Relaxed structures: RbKBrI

One point defect at a time was put into RbKBrI: Br vacancy; Rb vacancy; I vacancy. The perfect cell has 32 atoms. Its lattice was held, and the atoms relaxed.

A neutral Br vacancy in RbKBrI (P4/mmm), 32-atom cell, spin-polarized, relaxed in PBEsol (VASP):
{"group": "I4/mmm", "cell": {"a": 13.837, "c": 14.068}, "sites": [["Br", "2a", 0, 0, 0], ["Br", "4c", 0, 0.5, 0], ["Br", "8h", 0.2499, 0.2499, 0], ["I", "16n", 0, 0.2497, 0.2498], ["K", "4d", 0, 0.5, 0.25], ["K", "4e", 0, 0, 0.2318], ["K", "8f", 0.25, 0.25, 0.25], ["Rb", "8i", 0, 0.2519, 0], ["Rb", "8j", 0, 0.2539, 0.5]]}

A neutral Rb vacancy in RbKBrI (P4/mmm), 32-atom cell, spin-polarized, relaxed in PBEsol (VASP):
{"group": "I4/mmm", "cell": {"a": 13.837, "c": 14.068}, "sites": [["Br", "8i", 0, 0.2487, 0], ["Br", "8j", 0, 0.2605, 0.5], ["I", "4d", 0, 0.5, 0.25], ["I", "4e", 0, 0, 0.2548], ["I", "8f", 0.25, 0.25, 0.25], ["K", "16n", 0, 0.2491, 0.2582], ["Rb", "2a", 0, 0, 0], ["Rb", "4c", 0, 0.5, 0], ["Rb", "8h", 0.2481, 0.2481, 0.5]]}

A neutral I vacancy in RbKBrI (P4/mmm), 32-atom cell, spin-polarized, relaxed in PBEsol (VASP):
{"group": "I4/mmm", "cell": {"a": 13.837, "c": 14.068}, "sites": [["Br", "16n", 0, 0.2494, 0.2481], ["I", "2b", 0, 0, 0.5], ["I", "4c", 0, 0.5, 0], ["I", "8h", 0.2498, 0.2498, 0], ["K", "8i", 0, 0.2474, 0], ["K", "8j", 0, 0.2496, 0.5], ["Rb", "4d", 0, 0.5, 0.25], ["Rb", "4e", 0, 0, 0.2425], ["Rb", "8f", 0.25, 0.25, 0.25]]}
